Relaxed structures from a DFT study of these cases:
- an O vacancy near the interface of amorphous Al2O3 on amorphous InGaZn4O7
- an O vacancy with added 2 H near the interface of amorphous Al2O3 on amorphous InGaZn4O7

They can include metastable forms and reference structures, such as a clean host or a free molecule. Learned potentials proposed many of the starting structures, and made any amorphous part.

A periodic cell (Al52Ga11H2In11O154Zn44, charge +2), relaxed in r2SCAN:
274
Lattice="11 0 0 0 11 0 0 0 25.5228" pbc="T T T"
Zn 0.549 1.307 0.212
O 8.629 7.753 0.223
Al 10.709 4.583 0.338
Zn 5.111 8.655 0.377
Ga 6.66 0.509 0.501
Zn 3.671 4.011 0.639
Zn 10.625 7.893 0.567
O 7.013 9.725 0.574
O 3.246 8.795 0.741
H 5.384 4.067 0.756
In 7.748 5.814 0.797
O 6.039 7.102 1.294
Zn 8.646 2.267 1.436
O 3.001 5.589 1.451
O 3.916 1.954 1.64
O 10.44 1.556 1.824
O 6.89 1.366 2.111
O 7.82 3.973 2.075
O 10.851 4.498 2.12
In 7.771 8.472 2.145
O 0.804 7.636 2.175
Zn 4.501 6.527 2.395
In 5.795 3.223 2.487
Zn 1.337 5.785 2.558
O 8.631 6.589 2.623
Zn 2.372 8.877 2.558
Zn 10.792 10.893 2.838
O 1.722 10.695 2.861
Ga 3.046 0.982 3.027
O 9.542 9.395 2.963
Zn 0.345 2.809 3.16
O 4.843 4.917 3.425
O 3.809 7.923 3.593
In 8.966 4.823 3.714
Zn 10.507 7.756 3.663
O 6.94 9.582 3.653
O 4.422 0.048 3.786
O 2.187 2.482 3.769
Zn 6.351 0.595 3.861
O 5.608 2.49 4.434
O 1.925 5.511 4.44
Zn 5.253 8.964 4.463
Ga 8.673 10.035 4.611
O 10.23 3.374 4.716
O 10.317 0.187 4.797
In 3.351 3.906 4.76
Zn 5.714 5.785 4.938
O 0.929 8.401 4.936
O 9.958 6.301 5.055
Zn 2.609 7.347 5.075
O 7.561 5.036 5.312
O 7.698 0.433 5.367
Zn 0.96 10.318 5.417
O 6.374 7.422 5.602
Zn 4.329 0.579 5.672
In 0.385 4.853 5.776
O 8.974 8.636 5.756
Zn 9.469 1.587 5.93
Ga 8.145 6.89 5.94
O 2.483 0.281 6.165
In 6.491 3.256 6.231
O 4.658 4.633 6.155
O 5.049 9.792 6.204
O 1.876 3.609 6.644
In 10.749 7.952 6.711
O 3.311 7.739 6.824
Zn 6.655 10.815 6.92
O 5.429 1.472 7.04
Zn 1.583 1.672 7.048
O 8.244 2.472 7.156
Zn 5.415 8.191 7.28
O 0.809 9.561 7.439
Zn 2.927 9.627 7.373
O 0.623 6.164 7.458
O 10.761 1.511 7.581
O 8.817 6.955 7.742
Zn 4.717 5.109 8.036
Zn 2.412 6.814 8.222
O 6.285 4.035 8.251
O 6.77 9.587 8.405
Zn 9.753 2.885 8.545
Ga 2.007 3.863 8.521
O 5.628 6.759 8.545
Zn 4.277 1.204 8.575
Zn 0.089 10.883 8.649
Zn 7.046 2.342 8.803
O 2.611 2.151 8.89
Zn 7.32 5.631 8.897
O 3.889 10.321 8.925
Zn 10.27 5.732 8.963
O 3.138 5.144 9.152
In 8.368 8.533 9.22
O 8.821 4.483 9.332
O 0.423 4.008 9.406
O 9.562 10.167 9.683
O 2.366 7.763 9.835
O 5.732 1.389 9.933
O 8.61 2.05 10.071
Zn 5.71 10.23 10.063
O 10.436 7.179 10.237
O 1.197 10.999 10.259
O 7.541 7.066 10.438
Zn 5.533 7.29 10.399
In 2.868 9.627 10.684
Ga 8.59 0.38 10.817
In 2.178 1.72 10.978
Ga 1.085 7.287 11.031
Ga 8.45 3.688 11.097
Zn 3.478 5.124 11.22
O 4.781 8.851 11.25
O 6.626 3.917 11.323
O 7.235 10.293 11.286
Ga 5.444 2.481 11.371
Zn 0.434 4.404 11.367
Zn 10.826 10.025 11.415
O 3.745 3.204 11.559
Zn 9 6.941 11.739
O 3.509 0.33 11.806
O 9.632 4.949 11.822
O 4.95 6.143 11.937
O 1.708 5.789 12.021
O 1.204 8.825 12.034
O 9.775 0.419 12.209
O 0.745 2.67 12.155
Zn 6.484 5.312 12.745
O 9.399 8.631 12.655
O 8.459 2.646 12.855
Zn 4.741 7.838 12.972
Zn 7.754 9.577 13.003
O 5.661 1.617 13.1
Ga 10.192 1.998 13.126
Al 4.147 0.532 13.407
O 8.009 6.212 13.607
Zn 0.018 8.566 13.666
Zn 9.677 5.27 13.772
O 3.01 7.528 13.85
Zn 4.302 3.285 13.95
Al 1.997 6.078 13.977
Ga 7.114 2.432 14.078
Zn 1.594 2.665 14.121
O 6.334 8.278 14.123
O 2.715 4.436 14.194
O 0.217 6.648 14.207
O 3.23 1.664 14.299
O 6.182 4.075 14.306
O 4.234 9.973 14.311
O 0.226 1.237 14.395
O 10.5 3.699 14.366
O 7.196 10.609 14.58
O 1.233 9.597 14.822
Al 2.861 8.915 14.908
Al 7.596 7.295 14.956
Al 5.785 9.724 15.235
Al 0.358 10.973 15.515
O 7.764 1.88 15.735
O 9.072 7.796 15.83
Al 8.116 0.176 15.937
O 9.698 10.412 15.925
Al 5.88 4.742 16.026
O 4.377 5.717 15.96
O 1.835 6.027 15.971
Al 0.172 6.696 16.032
O 4.569 3.256 16.113
Al 10.725 3.743 16.082
Al 2.966 4.436 16.078
O 1.476 3.25 16.218
O 6.938 6.325 16.283
O 5.304 0.137 16.537
O 10.073 5.394 16.559
O 3.202 8.416 16.563
O 6.382 8.885 16.697
Al 9.739 8.96 16.936
O 0.89 0.476 17.038
Al 4.79 1.77 17.026
O 7.333 4.106 17.005
O 0.331 8.178 17.06
O 9.827 2.806 17.207
Al 3.487 6.51 17.329
Al 8.448 5.403 17.431
Al 1.586 1.958 17.452
Al 7.928 2.486 17.509
O 7.717 0.042 17.697
Al 6.419 7.466 17.801
Al 1.925 8.664 17.788
O 3.253 1.518 17.895
O 3.065 4.738 17.861
Al 6.061 10.255 17.959
O 6.09 2.315 18.187
O 5.038 6.508 18.395
O 7.76 6.59 18.636
O 2.426 7.207 18.594
O 9.418 9.38 18.639
O 2.192 10.03 18.833
O 1.054 2.908 18.852
O 9.142 4.545 19.022
O 8.753 1.896 19.094
Al 10.167 3.041 19.054
O 5.95 8.816 19.06
Al 8.909 0.126 19.213
Al 3.283 0.352 19.236
O 5.04 0.114 19.34
Al 2.412 4.136 19.329
Al 5.577 3.055 19.664
O 3.805 3.099 20.025
O 1.141 5.245 20.037
Al 9.969 8.432 20.01
Al 8.3 5.634 20.087
Al 5.133 5.991 20.057
O 0.693 8.398 20.138
O 10.636 0.217 20.249
O 6.337 4.637 20.331
Al 2.016 6.949 20.291
Al 1.145 10.126 20.396
Al 4.98 8.715 20.532
O 7.705 10.861 20.523
O 3.533 5.666 20.623
O 9.476 6.859 20.557
O 2.397 0.418 20.797
Al 6.066 0.384 20.866
O 10.545 3.001 20.918
O 3.267 8.388 20.951
O 5.787 2.107 21.131
O 5.809 7.211 21.187
Al 0.608 4.31 21.395
O 9.297 9.102 21.519
Al 10.758 1.399 21.662
O 5.28 10.002 21.667
Al 4.048 2.672 21.806
O 8.152 5.449 21.977
O 2.237 3.722 22.07
O 1.787 6.675 22.097
Al 9.005 7.394 22.191
Al 8.388 10.498 22.168
Al 6.525 4.453 22.311
O 0.87 10.072 22.381
O 9.271 1.063 22.531
O 4.757 4.163 22.534
Al 3.273 5.384 22.466
Al 2.305 0.314 22.605
Al 2.889 8.127 22.704
O 3.899 1.182 22.791
O 6.826 0.35 22.949
O 10.756 4.88 22.86
O 1.066 1.64 22.954
Al 5.876 7.342 23.04
O 7.724 3.321 23.055
O 4.141 6.904 23.188
O 7.619 7.731 23.167
Al 9.046 4.539 23.284
O 10.4 7.549 23.27
Al 5.05 10.595 23.375
Al 7.917 1.646 23.509
Al 10.636 9.333 23.508
O 3.235 9.85 23.468
Al 0.755 6.392 23.601
Al 1.737 3.303 23.832
O 6.342 5.653 23.843
O 8.934 9.898 23.842
O 2.243 5.15 24.031
O 5.767 8.905 24.069
H 5.541 5.286 24.24
O 1.875 7.897 24.198
Al 7.722 8.846 24.594
O 3.178 2.837 24.768
Al 2.135 9.546 25.044
O 5.065 0.406 25.077
O 0.464 3.178 25.114
O 9.073 4.709 25.066
O 7.969 1.559 25.241
O 0.3 9.575 25.176
O 2.186 0.347 25.4
O 0.34 6.147 25.392
Al 3.632 1.333 25.507
Zn 2.506 6.632 25.496

A periodic cell (Al52Ga11H2In11O154Zn44), relaxed in r2SCAN:
274
Lattice="11 0 0 0 11 0 0 0 25.5228" pbc="T T T"
O 8.629 7.703 0.208
Zn 0.875 1.402 0.419
Al 10.71 4.56 0.37
Zn 5.078 8.672 0.436
Ga 6.664 0.481 0.51
Zn 10.627 7.801 0.528
In 7.647 5.804 0.648
O 7.036 9.696 0.566
O 3.24 9.06 0.775
O 2.907 1.602 1.207
Zn 3.592 3.569 1.186
Zn 8.655 2.255 1.417
O 5.99 7.167 1.388
O 3.001 5.444 1.503
O 10.5 1.574 1.854
O 7.815 3.978 2.027
O 6.938 1.33 2.108
In 7.725 8.435 2.147
O 10.837 4.508 2.154
O 0.779 7.611 2.18
Zn 4.465 6.515 2.419
In 5.79 3.311 2.46
Zn 2.326 8.857 2.502
Zn 1.338 5.777 2.556
O 8.596 6.569 2.579
Zn 10.646 10.901 2.811
Ga 2.907 0.948 2.942
O 9.495 9.357 3.009
O 1.596 10.621 3.066
Zn 0.327 2.843 3.205
O 4.842 5.061 3.601
Zn 10.491 7.732 3.647
O 3.77 7.974 3.589
O 4.393 0.224 3.687
O 2.21 2.528 3.735
In 8.901 4.842 3.692
O 6.916 9.587 3.673
Zn 6.376 0.659 3.853
O 5.792 2.548 4.431
O 1.895 5.534 4.464
Zn 5.25 8.952 4.458
Ga 8.636 10.012 4.649
O 10.185 3.41 4.734
O 10.276 0.184 4.811
In 3.357 3.963 4.752
O 0.919 8.408 4.943
Zn 5.688 5.853 5.092
O 9.928 6.348 5.058
Zn 2.608 7.361 5.068
Zn 1.055 10.359 5.138
O 7.677 0.414 5.412
O 7.566 5.091 5.373
Zn 4.294 0.635 5.595
O 6.388 7.488 5.69
In 0.343 4.886 5.776
O 8.954 8.677 5.872
Zn 9.429 1.552 5.96
Ga 8.16 6.904 5.981
O 2.448 0.297 6.123
O 4.631 4.59 6.236
O 4.959 9.826 6.165
In 6.5 3.284 6.252
O 1.819 3.613 6.644
In 10.784 8.022 6.706
O 3.31 7.727 6.831
Zn 6.574 10.826 6.908
O 5.376 1.489 7.017
Zn 1.531 1.671 7.005
O 8.237 2.475 7.193
Zn 5.368 8.222 7.304
Zn 2.906 9.651 7.329
O 0.597 6.197 7.461
O 10.736 1.5 7.609
O 0.878 9.509 7.567
O 8.777 6.932 7.798
Zn 4.705 5.095 8.098
Zn 2.389 6.833 8.233
O 6.293 4.046 8.292
O 6.703 9.6 8.403
Ga 1.984 3.855 8.509
Zn 4.25 1.208 8.554
Zn 9.747 2.896 8.562
O 5.604 6.766 8.57
Zn 0.093 10.873 8.654
Zn 7.042 2.345 8.82
O 2.581 2.142 8.883
Zn 7.323 5.655 8.897
O 3.87 10.322 8.914
Zn 10.259 5.755 8.959
O 3.102 5.135 9.168
In 8.319 8.554 9.187
O 0.407 4.013 9.41
O 8.818 4.496 9.364
O 9.536 10.164 9.678
O 5.711 1.399 9.927
O 2.42 7.715 9.89
O 8.602 2.058 10.096
Zn 5.682 10.255 10.078
O 10.465 7.161 10.273
O 1.177 10.998 10.286
Zn 5.519 7.301 10.414
O 7.535 7.101 10.454
In 2.851 9.629 10.667
Ga 8.587 0.383 10.824
In 2.172 1.723 10.972
Ga 8.446 3.7 11.113
Ga 1.107 7.274 11.064
Zn 3.47 5.127 11.226
O 4.771 8.867 11.259
O 7.217 10.316 11.295
Ga 5.434 2.486 11.375
O 6.623 3.915 11.35
Zn 0.421 4.415 11.366
Zn 10.8 9.995 11.413
O 3.736 3.205 11.542
Zn 9.008 6.953 11.733
O 3.518 0.335 11.787
O 9.626 4.957 11.848
O 4.943 6.147 11.951
O 1.209 8.827 12.043
O 0.738 2.675 12.147
O 1.71 5.776 12.06
O 9.778 0.42 12.21
O 9.407 8.651 12.647
Zn 6.483 5.322 12.761
O 8.471 2.66 12.884
Zn 4.728 7.851 12.976
Zn 7.737 9.565 13
O 5.665 1.614 13.103
Ga 10.199 1.998 13.121
Al 4.142 0.539 13.392
O 8.011 6.232 13.609
Zn 0.017 8.586 13.681
Zn 9.681 5.297 13.796
O 3.009 7.539 13.87
Zn 4.314 3.277 13.993
Al 2.008 6.078 14.003
Ga 7.117 2.426 14.095
Zn 1.59 2.696 14.122
O 6.332 8.301 14.097
O 2.735 4.438 14.212
O 0.228 6.679 14.231
O 3.214 1.672 14.268
O 6.182 4.07 14.309
O 4.229 9.988 14.304
O 0.22 1.266 14.41
O 10.556 3.742 14.366
O 7.208 10.604 14.587
O 1.238 9.633 14.809
Al 2.857 8.937 14.916
Al 7.574 7.311 14.96
Al 5.776 9.745 15.235
Al 0.373 0.003 15.53
O 7.778 1.866 15.746
O 9.027 7.845 15.839
Al 8.124 0.162 15.949
O 9.722 10.431 15.935
Al 5.895 4.754 16.03
O 4.375 5.709 15.976
O 1.848 6.019 15.977
O 4.591 3.241 16.137
Al 10.768 3.768 16.085
Al 2.985 4.431 16.108
Al 0.21 6.707 16.056
O 1.506 3.249 16.24
O 6.892 6.334 16.245
O 5.327 0.146 16.531
O 10.097 5.416 16.558
O 3.189 8.459 16.571
O 6.303 8.86 16.683
Al 9.742 8.975 16.946
O 0.931 0.497 17.043
O 7.369 4.114 16.954
Al 4.83 1.766 17.079
O 0.342 8.203 17.05
O 9.852 2.826 17.185
Al 3.504 6.51 17.358
Al 1.628 1.973 17.498
Al 7.944 2.51 17.5
Al 8.49 5.383 17.463
O 7.729 10.957 17.692
Al 6.43 7.447 17.795
Al 1.931 8.703 17.815
O 3.287 1.501 17.927
O 3.082 4.74 17.881
Al 6.064 10.215 17.954
O 6.154 2.286 18.208
O 5.018 6.562 18.416
O 7.759 6.563 18.586
O 2.406 7.213 18.575
O 9.487 9.404 18.653
O 1.09 2.924 18.89
O 2.207 10.056 18.886
O 8.783 1.858 19.042
Al 10.179 3.045 19.021
O 9.152 4.537 19.005
O 6.06 8.799 19.083
Al 8.926 0.1 19.205
O 5.072 0.07 19.316
Al 3.321 0.356 19.296
Al 2.518 4.183 19.412
Al 5.698 3.027 19.729
O 3.887 3.046 20.015
O 1.15 5.284 20.016
Al 5.225 5.889 20.037
Al 10.02 8.456 20.031
O 6.448 4.609 20.055
Al 8.22 5.566 20.113
O 0.746 8.413 20.164
O 10.685 0.226 20.253
Al 2.033 6.972 20.278
O 9.407 6.914 20.421
Al 1.196 10.146 20.471
O 7.751 10.806 20.538
O 3.591 5.537 20.562
Al 5.104 8.577 20.553
Al 6.089 0.287 20.835
O 2.5 0.413 20.902
O 10.463 3.023 20.857
O 3.378 8.27 20.914
O 5.738 1.97 21.17
O 5.915 7.082 21.186
Al 0.59 4.279 21.307
Al 10.69 1.437 21.611
O 9.446 9.096 21.596
O 5.347 9.917 21.66
Al 4.028 2.563 21.771
O 2.238 3.699 21.948
O 8.446 5.481 21.99
O 1.855 6.653 22.066
Al 9.05 7.246 22.143
Al 8.412 10.428 22.2
Al 3.296 5.307 22.398
O 0.911 10.043 22.403
O 9.241 1.032 22.497
O 4.666 4.01 22.701
Al 3.049 8.006 22.69
Al 2.201 0.321 22.77
O 0.966 1.743 22.841
O 10.898 4.643 22.931
O 6.855 0.232 23.021
O 3.793 1.245 23.013
O 4.248 6.728 23.113
Al 6.013 7.068 23.118
O 7.682 7.732 23.103
O 7.726 3.273 23.176
O 10.47 7.434 23.212
Al 9.061 4.485 23.276
Al 10.617 9.246 23.43
O 3.372 9.686 23.405
Al 5.168 10.329 23.418
Al 7.941 1.569 23.553
Al 0.839 6.349 23.592
Al 1.488 3.383 23.693
Al 6.155 4.008 23.691
O 2.236 5.094 23.928
O 8.968 9.858 23.872
H 3.822 3.403 24.135
O 5.812 8.719 24.122
O 2.068 7.73 24.234
O 6.471 5.64 24.252
Al 7.745 8.792 24.586
O 2.054 0.287 24.738
O 3.158 2.981 24.721
H 5.771 2.986 24.869
Al 2.156 9.427 24.926
Al 3.564 1.227 25.009
O 5.054 0.275 25.088
O 9.129 4.668 25.062
O 0.346 9.368 25.097
O 0.544 3.175 25.201
O 8.065 1.428 25.269
O 0.406 6.084 25.384
Zn 2.594 6.321 25.443

A periodic cell (Al52Ga11H2In11O154Zn44, charge +1, net moment 1 μB), relaxed in r2SCAN:
274
Lattice="11 0 0 0 11 0 0 0 25.5228" pbc="T T T"
Zn 0.547 1.244 0.152
O 8.633 7.718 0.201
Al 10.693 4.562 0.372
Zn 5.088 8.661 0.435
Ga 6.642 0.47 0.504
Zn 10.626 7.827 0.524
In 7.65 5.824 0.639
O 7.03 9.693 0.578
O 3.248 9.009 0.782
Zn 3.301 3.572 1.239
O 3.474 1.659 1.286
Zn 8.634 2.252 1.404
O 5.994 7.156 1.393
O 2.99 5.43 1.497
O 10.457 1.526 1.787
O 7.824 3.961 2.031
O 6.852 1.361 2.096
In 7.737 8.429 2.147
O 10.835 4.496 2.153
O 0.781 7.614 2.172
Zn 4.47 6.514 2.414
In 5.85 3.302 2.528
Zn 2.33 8.854 2.522
Zn 1.314 5.79 2.575
O 8.601 6.553 2.556
Zn 10.701 10.883 2.817
Ga 2.989 0.907 2.917
O 9.504 9.364 2.988
O 1.635 10.649 2.965
Zn 0.33 2.796 3.144
O 4.841 4.976 3.511
O 2.266 2.567 3.553
O 3.77 7.934 3.59
O 4.405 0.101 3.726
In 8.95 4.834 3.672
Zn 10.492 7.746 3.651
O 6.92 9.575 3.664
Zn 6.355 0.599 3.84
Zn 5.221 8.977 4.442
O 5.635 2.494 4.457
O 1.913 5.509 4.454
Ga 8.645 10.018 4.629
O 10.225 3.372 4.703
O 10.29 0.185 4.794
In 3.347 3.91 4.778
O 0.919 8.396 4.928
Zn 5.702 5.82 5.017
O 9.935 6.315 5.041
Zn 2.6 7.344 5.076
O 7.561 5.044 5.314
Zn 1.005 10.336 5.286
O 7.678 0.428 5.375
Zn 4.329 0.642 5.615
O 6.389 7.451 5.644
In 0.358 4.861 5.769
O 8.967 8.653 5.811
Zn 9.455 1.572 5.938
Ga 8.159 6.888 5.954
O 2.477 0.329 6.097
In 6.5 3.268 6.245
O 4.648 4.62 6.194
O 4.988 9.816 6.178
O 1.857 3.599 6.621
In 10.771 7.992 6.708
O 3.315 7.736 6.82
Zn 6.611 10.822 6.909
O 5.413 1.482 7.04
Zn 1.561 1.654 7.055
O 8.245 2.473 7.169
Zn 5.404 8.208 7.283
Zn 2.95 9.658 7.315
O 0.613 6.181 7.444
O 0.853 9.584 7.426
O 10.746 1.509 7.593
O 8.806 6.94 7.764
Zn 4.72 5.106 8.07
Zn 2.41 6.824 8.219
O 6.296 4.043 8.269
O 6.735 9.589 8.391
Ga 2.003 3.861 8.503
Zn 4.272 1.21 8.575
Zn 9.753 2.891 8.556
O 5.623 6.767 8.555
Zn 0.096 10.872 8.643
Zn 7.048 2.346 8.816
O 2.594 2.144 8.872
Zn 7.329 5.644 8.901
O 3.879 10.325 8.91
Zn 10.268 5.745 8.958
O 3.122 5.143 9.149
In 8.34 8.544 9.207
O 0.423 4.016 9.395
O 8.824 4.488 9.351
O 9.556 10.164 9.666
O 2.376 7.749 9.846
O 5.729 1.392 9.936
O 8.608 2.054 10.085
Zn 5.698 10.242 10.068
O 10.452 7.171 10.25
O 1.188 10.997 10.263
O 7.542 7.079 10.444
Zn 5.53 7.29 10.408
In 2.861 9.628 10.667
Ga 8.595 0.378 10.814
In 2.175 1.72 10.973
Ga 1.097 7.281 11.048
Ga 8.451 3.694 11.114
Zn 3.476 5.122 11.233
O 4.776 8.857 11.245
O 6.627 3.918 11.339
O 7.243 10.282 11.273
Ga 5.438 2.487 11.378
Zn 0.431 4.412 11.362
Zn 10.815 10.006 11.416
O 3.735 3.2 11.512
Zn 9.007 6.948 11.74
O 3.52 0.332 11.786
O 9.634 4.955 11.837
O 4.949 6.146 11.946
O 1.713 5.785 12.04
O 1.215 8.827 12.036
O 0.739 2.674 12.141
O 9.782 0.424 12.202
O 9.414 8.649 12.64
Zn 6.486 5.317 12.762
O 8.47 2.657 12.878
Zn 4.736 7.851 12.975
Zn 7.747 9.567 13.002
O 5.667 1.615 13.102
Ga 10.2 1.999 13.123
Al 4.144 0.539 13.393
O 8.017 6.229 13.606
Zn 0.023 8.583 13.678
Zn 9.687 5.292 13.791
O 3.016 7.54 13.868
Zn 4.319 3.275 14.018
Al 2.012 6.083 14.004
Ga 7.12 2.426 14.097
Zn 1.59 2.697 14.125
O 6.34 8.301 14.097
O 2.736 4.441 14.21
O 0.231 6.674 14.227
O 3.215 1.675 14.263
O 6.184 4.071 14.313
O 4.234 9.988 14.305
O 0.225 1.26 14.405
O 10.55 3.733 14.366
O 7.212 10.608 14.586
O 1.24 9.627 14.809
Al 2.861 8.936 14.919
Al 7.582 7.309 14.96
Al 5.78 9.745 15.235
Al 0.375 10.998 15.529
O 7.777 1.87 15.75
O 9.039 7.841 15.839
O 9.723 10.434 15.943
Al 8.126 0.166 15.952
Al 5.896 4.758 16.036
O 4.374 5.711 15.983
O 1.849 6.026 15.979
O 4.589 3.244 16.143
Al 10.762 3.766 16.087
Al 2.98 4.439 16.112
Al 0.205 6.711 16.055
O 1.504 3.252 16.241
O 6.895 6.337 16.247
O 5.325 0.15 16.535
O 10.097 5.415 16.559
O 3.19 8.46 16.577
O 6.309 8.864 16.687
O 0.942 0.491 17.041
O 7.368 4.116 16.964
Al 9.744 8.975 16.951
Al 4.83 1.77 17.086
O 0.344 8.205 17.059
O 9.851 2.826 17.193
Al 3.499 6.518 17.362
Al 1.626 1.973 17.497
Al 7.94 2.511 17.507
Al 8.491 5.385 17.467
O 7.726 10.966 17.697
Al 6.426 7.448 17.797
Al 1.932 8.71 17.819
O 3.286 1.513 17.939
O 3.076 4.747 17.887
Al 6.061 10.218 17.955
O 6.149 2.291 18.221
O 5.013 6.564 18.425
O 7.755 6.565 18.59
O 2.407 7.223 18.587
O 9.486 9.409 18.66
O 1.087 2.925 18.892
O 2.21 10.061 18.901
Al 10.178 3.048 19.028
O 9.154 4.542 19.017
O 8.783 1.862 19.055
O 6.046 8.802 19.087
Al 8.917 0.102 19.202
O 5.07 0.077 19.323
Al 3.321 0.366 19.303
Al 2.502 4.18 19.407
Al 5.689 3.033 19.74
O 3.877 3.063 20.035
O 1.147 5.285 20.029
Al 5.213 5.893 20.046
Al 10.018 8.464 20.04
O 6.44 4.616 20.071
Al 8.211 5.57 20.115
O 0.742 8.415 20.181
O 10.691 0.225 20.272
Al 2.027 6.975 20.288
O 9.389 6.927 20.434
Al 1.201 10.148 20.478
O 7.749 10.804 20.541
O 3.583 5.548 20.59
Al 5.083 8.585 20.552
Al 6.085 0.293 20.84
O 2.501 0.425 20.918
O 10.472 3.02 20.871
O 3.358 8.284 20.935
O 5.724 1.976 21.184
O 5.891 7.093 21.198
Al 0.581 4.289 21.322
Al 10.692 1.435 21.621
O 9.468 9.109 21.619
O 5.326 9.925 21.661
Al 4.019 2.58 21.789
O 2.218 3.694 21.979
O 8.44 5.478 21.999
O 1.837 6.656 22.084
Al 9.043 7.245 22.154
Al 8.414 10.436 22.198
Al 3.279 5.321 22.419
O 0.924 10.047 22.424
O 9.235 1.052 22.508
Al 3.02 8.024 22.703
Al 2.222 0.32 22.773
O 4.644 4.013 22.756
O 0.946 1.714 22.903
O 6.854 0.229 23.005
O 3.777 1.274 23.042
O 10.881 4.636 22.953
O 4.225 6.749 23.143
Al 5.999 7.088 23.113
O 7.673 7.754 23.093
O 7.667 3.279 23.228
O 10.454 7.439 23.238
Al 9.033 4.478 23.284
Al 10.609 9.253 23.417
O 3.349 9.72 23.429
Al 5.174 10.32 23.413
Al 7.919 1.568 23.548
Al 0.82 6.351 23.607
Al 1.47 3.385 23.709
Al 6.118 4.042 23.756
O 8.966 9.878 23.881
O 2.217 5.107 23.953
O 5.807 8.723 24.123
H 3.752 3.453 24.192
O 2.03 7.76 24.246
O 6.467 5.678 24.261
Al 7.744 8.802 24.581
O 3.087 2.986 24.743
O 2.081 0.33 24.871
O 5.083 0.262 25.035
Al 3.621 1.261 25.023
Al 2.156 9.449 24.958
H 5.716 3.138 25.06
O 9.111 4.661 25.072
O 0.333 9.436 25.106
O 0.514 3.152 25.221
O 8.044 1.42 25.269
O 0.392 6.088 25.402
Zn 2.591 6.36 25.445
